Relaxed crystal structures

Li3Sr3La5O12 (Pm), relaxed in HSE06:
{"group": "Pm", "cell": {"a": 6.825, "b": 10.718, "c": 13.446, "beta": 89.95}, "sites": [["Li", "1a", 0, 0, 0], ["Li", "1a", 0.4957, 0, 0.2255], ["Li", "1b", 0.2358, 0.5, 0.7364], ["Li", "2c", 0.4999, 0.329, 0.2293], ["Li", "2c", 0.7427, 0.1611, 0.4979], ["Li", "2c", 0.9971, 0.3369, 0.0045], ["Sr", "1a", 0.0322, 0, 0.5894], ["Sr", "1b", 0.2126, 0.5, 0.1489], ["Sr", "1b", 0.7091, 0.5, 0.0866], ["Sr", "2c", 0.0162, 0.3406, 0.5831], ["Sr", "2c", 0.2103, 0.1663, 0.1448], ["Sr", "2c", 0.7109, 0.1668, 0.0817], ["La", "1a", 0.3852, 0, 0.9022], ["La", "1a", 0.5125, 0, 0.6517], ["La", "1a", 0.8758, 0, 0.3194], ["La", "1b", 0.3892, 0.5, 0.4088], ["La", "1b", 0.8646, 0.5, 0.8285], ["La", "2c", 0.365, 0.1652, 0.404], ["La", "2c", 0.3772, 0.3311, 0.908], ["La", "2c", 0.5206, 0.3276, 0.6469], ["La", "2c", 0.8845, 0.3359, 0.3261], ["La", "2c", 0.8946, 0.168, 0.8221], ["O", "1a", 0.0982, 0, 0.7719], ["O", "1a", 0.2503, 0, 0.2966], ["O", "1a", 0.4405, 0, 0.0823], ["O", "1a", 0.6116, 0, 0.47], ["O", "1a", 0.7622, 0, 0.9273], ["O", "1a", 0.9407, 0, 0.1418], ["O", "1b", 0.0153, 0.5, 0.4269], ["O", "1b", 0.1334, 0.5, 0.9671], ["O", "1b", 0.3109, 0.5, 0.5928], ["O", "1b", 0.4833, 0.5, 0.8016], ["O", "1b", 0.6358, 0.5, 0.2731], ["O", "1b", 0.7771, 0.5, 0.6513], ["O", "2c", 0.1045, 0.3475, 0.768], ["O", "2c", 0.1374, 0.1692, 0.9617], ["O", "2c", 0.2601, 0.3332, 0.3023], ["O", "2c", 0.3149, 0.163, 0.5823], ["O", "2c", 0.441, 0.3332, 0.0879], ["O", "2c", 0.509, 0.1673, 0.7985], ["O", "2c", 0.5975, 0.3186, 0.4688], ["O", "2c", 0.6307, 0.1634, 0.268], ["O", "2c", 0.7548, 0.3328, 0.9335], ["O", "2c", 0.7858, 0.1669, 0.6392], ["O", "2c", 0.9409, 0.3332, 0.1477], ["O", "2c", 0.9884, 0.1666, 0.429]]}

KLiLu2O4 (R3m), relaxed in HSE06:
{"group": "R3m", "cell": {"a": 3.356, "c": 34.485}, "sites": [["K", "3a", 0, 0, 0], ["Li", "3a", 0, 0, 0.8286], ["Lu", "3a", 0, 0, 0.4254], ["Lu", "3a", 0, 0, 0.5781], ["O", "3a", 0, 0, 0.7271], ["O", "3a", 0, 0, 0.1269], ["O", "3a", 0, 0, 0.8808], ["O", "3a", 0, 0, 0.2798]]}

LiLu2O2(BO3) (Pbam), relaxed in HSE06:
{"group": "Pbam", "cell": {"a": 9.862, "b": 12.972, "c": 3.342}, "sites": [["Li", "2a", 0, 0, 0], ["Li", "2d", 0, 0.5, 0.5], ["Lu", "4g", 0.0095, 0.2823, 0], ["Lu", "4h", 0.2375, 0.0972, 0.5], ["B", "4h", 0.2829, 0.3505, 0.5], ["O", "4h", 0.8426, 0.0573, 0.5], ["O", "4g", 0.389, 0.0772, 0], ["O", "4h", 0.6415, 0.1621, 0.5], ["O", "4g", 0.1055, 0.1351, 0], ["O", "4h", 0.8599, 0.2407, 0.5]]}

KLiLu2O4 (P-3m1), relaxed in HSE06:
{"group": "P-3m1", "cell": {"a": 3.389, "c": 11.909}, "sites": [["K", "1a", 0, 0, 0], ["Li", "1b", 0, 0, 0.5], ["Lu", "2d", "1/3", "2/3", 0.74], ["O", "2d", "1/3", "2/3", 0.1644], ["O", "2c", 0, 0, 0.352]]}

RbLi3Lu2O5 (Cmcm), relaxed in HSE06:
{"group": "Cmcm", "cell": {"a": 3.341, "b": 11.938, "c": 13.995}, "sites": [["Rb", "4c", 0, 0.4137, 0.25], ["Lu", "8f", 0, 0.6882, 0.0941], ["Li", "8f", 0, 0.0748, 0.5524], ["Li", "4c", 0, 0.1301, 0.25], ["O", "8f", 0, 0.0705, 0.1048], ["O", "8f", 0, 0.32, 0.0665], ["O", "4c", 0, 0.7067, 0.25]]}

CsNaLi2Lu2O5 (Cmcm), relaxed in HSE06:
{"group": "Cmcm", "cell": {"a": 3.418, "b": 12.415, "c": 14.31}, "sites": [["Cs", "4c", 0, 0.3943, 0.25], ["Lu", "8f", 0, 0.6883, 0.0908], ["Li", "8f", 0, 0.0737, 0.5471], ["Na", "4c", 0, 0.0995, 0.25], ["O", "8f", 0, 0.0735, 0.0908], ["O", "8f", 0, 0.3132, 0.0654], ["O", "4c", 0, 0.7086, 0.25]]}

K2Li4Lu4O9 (C2/m), relaxed in HSE06:
{"group": "C2/m", "cell": {"a": 11.622, "b": 3.347, "c": 14.306, "beta": 118.71}, "sites": [["K", "4i", 0.2301, 0, 0.2188], ["Li", "4i", 0.9597, 0, 0.23], ["Li", "4i", 0.1113, 0, 0.5608], ["Lu", "4i", 0.3967, 0, 0.0521], ["Lu", "4i", 0.6251, 0, 0.3953], ["O", "2a", 0, 0, 0], ["O", "4i", 0.8044, 0, 0.0929], ["O", "4i", 0.5398, 0, 0.2203], ["O", "4i", 0.9999, 0, 0.3826], ["O", "4i", 0.2772, 0, 0.4252]]}

K3Li4Lu7SnO16 (R3m), relaxed in HSE06:
{"group": "R3m", "cell": {"a": 6.628, "c": 34.803}, "sites": [["Sn", "3a", 0, 0, 0.0045], ["Lu", "9b", 0.5, 0.5, -0.0012], ["Lu", "3a", 0, 0, 0.8494], ["Lu", "9b", 0.4987, 0.5013, 0.8485], ["K", "9b", 0.4994, 0.5006, 0.0921], ["Li", "3a", 0, 0, 0.583], ["Li", "9b", 0.49, 0.51, 0.5841], ["O", "9b", 0.8382, 0.1618, 0.0328], ["O", "9b", 0.1547, 0.8453, 0.9703], ["O", "3a", 0, 0, 0.3654], ["O", "3a", 0, 0, 0.6353], ["O", "3a", 0, 0, 0.4837], ["O", "9b", 0.4972, 0.5028, 0.4851], ["O", "3a", 0, 0, 0.2175], ["O", "9b", 0.4995, 0.5005, 0.2184]]}

Na2Li4Lu4O9 (C2/m), relaxed in HSE06:
{"group": "C2/m", "cell": {"a": 11.621, "b": 3.328, "c": 13.565, "beta": 115.71}, "sites": [["Na", "4i", 0.1841, 0, 0.2021], ["Li", "4i", 0.9515, 0, 0.2381], ["Li", "4i", 0.1093, 0, 0.5641], ["Lu", "4i", 0.3928, 0, 0.0524], ["Lu", "4i", 0.6322, 0, 0.3965], ["O", "2a", 0, 0, 0], ["O", "4i", 0.799, 0, 0.0989], ["O", "4i", 0.5406, 0, 0.2161], ["O", "4i", 1.0149, 0, 0.3923], ["O", "4i", 0.2771, 0, 0.4163]]}

Na3Li3Lu4O9 (R3m), relaxed in HSE06:
{"group": "R3m", "cell": {"a": 3.318, "c": 75.013}, "sites": [["Na", "3a", 0, 0, 0.0536], ["Na", "3a", 0, 0, 0.7938], ["Na", "3a", 0, 0, 0.534], ["Li", "3a", 0, 0, 0.2703], ["Li", "3a", 0, 0, 0.6265], ["Li", "3a", 0, 0, 0.3169], ["Lu", "3a", 0, 0, 0.6835], ["Lu", "3a", 0, 0, 0.4238], ["Lu", "3a", 0, 0, 0.164], ["Lu", "3a", 0, 0, 0.9042], ["O", "3a", 0, 0, 0.0015], ["O", "3a", 0, 0, 0.3657], ["O", "3a", 0, 0, 0.7417], ["O", "3a", 0, 0, 0.1059], ["O", "3a", 0, 0, 0.4819], ["O", "3a", 0, 0, 0.8462], ["O", "3a", 0, 0, 0.2222], ["O", "3a", 0, 0, 0.5864], ["O", "3a", 0, 0, 0.2935]]}

Na3Li3Lu4O9 (P21/m), relaxed in HSE06:
{"group": "P2_1/m", "cell": {"a": 5.763, "b": 3.314, "c": 24.592, "beta": 94.5}, "sites": [["Na", "2e", 0.0051, 0.25, 0.2761], ["Na", "2e", 0.5146, 0.75, 0.2739], ["Na", "2e", 0.7487, 0.25, 0.5002], ["Li", "2e", 0.2487, 0.25, 0.0771], ["Li", "2e", 0.8849, 0.25, 0.0263], ["Li", "2e", 0.4667, 0.75, 0.0323], ["Lu", "2e", 0.6432, 0.25, 0.1586], ["Lu", "2e", 0.1389, 0.75, 0.1663], ["Lu", "2e", 0.3797, 0.25, 0.387], ["Lu", "2e", 0.8799, 0.75, 0.388], ["O", "2e", 0.2596, 0.25, 0.0052], ["O", "2e", 0.9727, 0.25, 0.1178], ["O", "2e", 0.4386, 0.75, 0.1139], ["O", "2e", 0.3306, 0.25, 0.2109], ["O", "2e", 0.8139, 0.75, 0.2084], ["O", "2e", 0.6986, 0.25, 0.3405], ["O", "2e", 0.1955, 0.75, 0.3401], ["O", "2e", 0.0634, 0.25, 0.4349], ["O", "2e", 0.5615, 0.75, 0.4346]]}

Na4Li2Lu4O9 (P21/m), relaxed in HSE06:
{"group": "P2_1/m", "cell": {"a": 5.77, "b": 3.328, "c": 26.065, "beta": 95.26}, "sites": [["Na", "2e", -0.0085, 0.25, 0.2887], ["Na", "2e", 0.501, 0.75, 0.2869], ["Na", "2e", 0.7489, 0.25, 0.5002], ["Na", "2e", 0.2227, 0.25, 0.0895], ["Li", "2e", 0.876, 0.25, 0.0151], ["Li", "2e", 0.493, 0.75, 0.0356], ["Lu", "2e", 0.6226, 0.25, 0.1783], ["Lu", "2e", 0.1181, 0.75, 0.185], ["Lu", "2e", 0.3728, 0.25, 0.3935], ["Lu", "2e", 0.8731, 0.75, 0.3943], ["O", "2e", 0.2564, 0.25, 0.006], ["O", "2e", 0.944, 0.25, 0.1408], ["O", "2e", 0.4249, 0.75, 0.1339], ["O", "2e", 0.3122, 0.25, 0.2268], ["O", "2e", 0.7981, 0.75, 0.2254], ["O", "2e", 0.6891, 0.25, 0.3496], ["O", "2e", 0.1865, 0.75, 0.3492], ["O", "2e", 0.0589, 0.25, 0.4385], ["O", "2e", 0.5573, 0.75, 0.4382]]}

Na3Li3Lu4O9 (Cm), relaxed in HSE06:
{"group": "Cm", "cell": {"a": 22.834, "b": 3.298, "c": 6.616, "beta": 99.84}, "sites": [["Na", "2a", 0.6988, 0, 0.8546], ["Na", "2a", 0.2979, 0, 0.1592], ["Na", "2a", 0.9021, 0, 0.4585], ["Li", "2a", 0.5048, 0, 0.1853], ["Li", "2a", 0.493, 0, 0.8054], ["Li", "2a", 0.1079, 0, 0.5916], ["Lu", "2a", 0.0928, 0, 0.0151], ["Lu", "2a", 0.6918, 0, 0.349], ["Lu", "2a", 0.3001, 0, 0.6575], ["Lu", "2a", 0.9044, 0, 0.9786], ["O", "2a", -0.0017, 0, -0.018], ["O", "2a", 0.5943, 0, 0.2505], ["O", "2a", 0.5896, 0, 0.7838], ["O", "2a", 0.1973, 0, 0.5809], ["O", "2a", 0.1914, 0, 0.1227], ["O", "2a", 0.8048, 0, 0.8866], ["O", "2a", 0.7926, 0, 0.4296], ["O", "2a", 0.4143, 0, 0.2006], ["O", "2a", 0.3994, 0, 0.733]]}

Na3Li3Lu4O9 (P2/m), relaxed in HSE06:
{"group": "P2/m", "cell": {"a": 5.776, "b": 3.307, "c": 48.848, "beta": 92.45}, "sites": [["Na", "2m", 0.0692, 0, 0.1644], ["Na", "2n", 0.559, 0.5, 0.1634], ["Na", "2m", 0.4412, 0, 0.277], ["Na", "2n", 0.9406, 0.5, 0.2769], ["Na", "2m", 0.8151, 0, 0.3897], ["Na", "2n", 0.3196, 0.5, 0.3902], ["Li", "2m", 0.3318, 0, 0.011], ["Li", "2n", 0.8489, 0.5, 0.0155], ["Li", "2m", 0.0762, 0, 0.0438], ["Li", "2n", 0.4895, 0.5, 0.0396], ["Li", "2m", 0.7134, 0, 0.0642], ["Li", "2m", 0.2063, 0, 0.4931], ["Lu", "2m", 0.3709, 0, 0.1055], ["Lu", "2n", 0.878, 0.5, 0.1093], ["Lu", "2m", 0.7526, 0, 0.2202], ["Lu", "2n", 0.2528, 0.5, 0.2206], ["Lu", "2m", 0.1292, 0, 0.3335], ["Lu", "2n", 0.629, 0.5, 0.3333], ["Lu", "2m", 0.5074, 0, 0.4474], ["Lu", "2n", 1.0046, 0.5, 0.4456], ["O", "2m", 0.6659, 0, 0.028], ["O", "2n", 0.1805, 0.5, 0.0255], ["O", "2m", 0.0189, 0, 0.0848], ["O", "2n", 0.5523, 0.5, 0.0831], ["O", "2m", 0.7098, 0, 0.1317], ["O", "2n", 0.2248, 0.5, 0.1305], ["O", "2m", 0.41, 0, 0.1968], ["O", "2n", 0.9126, 0.5, 0.1966], ["O", "2m", 0.0936, 0, 0.2442], ["O", "2n", 0.5948, 0.5, 0.2441], ["O", "2m", 0.7878, 0, 0.3097], ["O", "2n", 0.2874, 0.5, 0.3097], ["O", "2m", 0.4712, 0, 0.3571], ["O", "2n", 0.9699, 0.5, 0.3572], ["O", "2m", 0.1682, 0, 0.4223], ["O", "2n", 0.6592, 0.5, 0.4232], ["O", "2m", 0.8595, 0, 0.4698], ["O", "2n", 0.3332, 0.5, 0.4702]]}
